Relaxed point defects in BaTa6O16 (Amm2)

Each is one defect in a periodic cell, named by the atoms that it adds and removes. Nearby atoms may have rearranged, and its site needn't be the most stable one. Unless it was free, the lattice is the bulk crystal's, which may come from another functional.

Ta in place of one Ba atom (Ba2O48Ta19, charge +3), loosely relaxed in r2SCAN:
69
Lattice="-3.8817 -5.1418 7.5622 -3.8817 5.1418 7.5622 -11.6452 0 0" pbc="T T T"
Ta -11.823 0.013 0.716
O -7.87 -0.008 2.619
O -3.88 -0.019 2.721
Ta -5.886 -0.016 2.788
O -11.682 -0.002 2.87
Ta -9.739 -0.006 3.013
Ta -2.04 0.002 3.094
O -9.674 -1.267 4.413
O -5.877 -1.228 4.411
O -5.874 1.204 4.403
O -9.672 1.262 4.409
O -13.579 -1.27 4.469
O -13.601 1.277 4.464
Ta -9.664 -3.27 5.047
Ta -5.768 -3.037 5.001
Ta -5.789 3.009 4.976
Ta -9.684 3.262 5.045
Ta -13.593 -3.27 5.066
Ta -13.616 3.28 5.065
O -3.886 -3.247 5.152
O -3.911 3.277 5.176
O -7.641 -3.487 5.35
O -11.605 -3.356 5.289
O -11.617 3.355 5.278
O -7.643 3.479 5.343
O -11.63 0.004 6.01
O -7.762 -0.004 6.013
O -3.879 -0.002 6.043
Ta -13.568 0.004 6.204
Ta -9.69 0 6.164
Ta -5.821 -0.007 6.202
O -13.606 -2.021 6.749
O -9.657 -2.025 6.723
O -13.606 2.032 6.741
O -9.653 2.019 6.72
O -5.794 -1.979 6.772
O -5.795 1.97 6.765
O -13.449 0.006 8.236
O -9.73 -0.005 8.23
O -6.009 -0.003 8.261
O -11.692 -2.225 8.715
O -11.669 2.213 8.712
O -14.085 -3.911 8.768
O -7.769 -2.189 8.765
Ta -13.694 -1.903 8.807
Ta -9.792 -1.926 8.825
O -15.561 -1.711 8.791
O -15.535 1.721 8.776
Ta -13.592 1.923 8.805
Ta -9.682 1.906 8.837
O -7.748 2.178 8.767
O -14.071 3.911 8.772
Ta -5.891 -1.879 8.871
Ta -5.789 1.867 8.866
O -9.706 -3.873 8.964
O -5.488 -3.872 8.994
O -9.713 3.857 8.955
O -5.482 3.883 8.973
O -13.511 -1.636 10.726
O -9.74 -1.556 10.713
O -9.729 1.545 10.726
O -13.508 1.636 10.727
O -5.85 -1.556 10.758
O -5.819 1.567 10.756
O -17.562 0.004 13.29
O -13.56 -0.005 13.264
O -8.879 0.061 14.255
Ba -15.606 0.003 15.052
Ba -11.522 -0.013 15.079
